Relaxed crystal structures

Rb2AgInBr6 (Fm-3m), relaxed in r2SCAN+rVV10:
{"group": "Fm-3m", "cell": {"a": 10.888}, "sites": [["Rb", "8c", 0.25, 0.25, 0.25], ["Ag", "4a", 0, 0, 0], ["In", "4b", 0.5, 0.5, 0.5], ["Br", "24e", 0.2544, 0, 0]]}

Cs2AgAsBr6 (Fm-3m), relaxed in r2SCAN+rVV10:
{"group": "Fm-3m", "cell": {"a": 10.861}, "sites": [["Cs", "8c", 0.25, 0.25, 0.25], ["Ag", "4a", 0, 0, 0], ["As", "4b", 0.5, 0.5, 0.5], ["Br", "24e", 0.2558, 0, 0]]}

Cs2AgPBr6 (Fm-3m), relaxed in r2SCAN+rVV10:
{"group": "Fm-3m", "cell": {"a": 10.734}, "sites": [["Cs", "8c", 0.25, 0.25, 0.25], ["Ag", "4a", 0, 0, 0], ["P", "4b", 0.5, 0.5, 0.5], ["Br", "24e", 0.2594, 0, 0]]}

K2AgSbBr6 (Fm-3m), relaxed in r2SCAN+rVV10:
{"group": "Fm-3m", "cell": {"a": 11.046}, "sites": [["K", "8c", 0.25, 0.25, 0.25], ["Ag", "4a", 0, 0, 0], ["Sb", "4b", 0.5, 0.5, 0.5], ["Br", "24e", 0.249, 0, 0]]}

K2AgAsBr6 (Fm-3m), relaxed in r2SCAN+rVV10:
{"group": "Fm-3m", "cell": {"a": 10.74}, "sites": [["K", "8c", 0.25, 0.25, 0.25], ["Ag", "4a", 0, 0, 0], ["As", "4b", 0.5, 0.5, 0.5], ["Br", "24e", 0.255, 0, 0]]}

K2AgPBr6 (Fm-3m), relaxed in r2SCAN+rVV10:
{"group": "Fm-3m", "cell": {"a": 10.591}, "sites": [["K", "8c", 0.25, 0.25, 0.25], ["Ag", "4a", 0, 0, 0], ["P", "4b", 0.5, 0.5, 0.5], ["Br", "24e", 0.2584, 0, 0]]}

AgIn2SbBr6 (Fm-3m), relaxed in r2SCAN+rVV10:
{"group": "Fm-3m", "cell": {"a": 10.981}, "sites": [["In", "8c", 0.25, 0.25, 0.25], ["Ag", "4a", 0, 0, 0], ["Sb", "4b", 0.5, 0.5, 0.5], ["Br", "24e", 0.2484, 0, 0]]}

K2AgPBr6 (R-3), relaxed in r2SCAN+rVV10:
{"group": "R-3", "cell": {"a": 7.544, "c": 17.738}, "sites": [["K", "6c", 0, 0, 0.2509], ["P", "3a", 0, 0, 0], ["Ag", "3b", 0, 0, 0.5], ["Br", "18f", 0.2218, 0.3159, 0.0826]]}
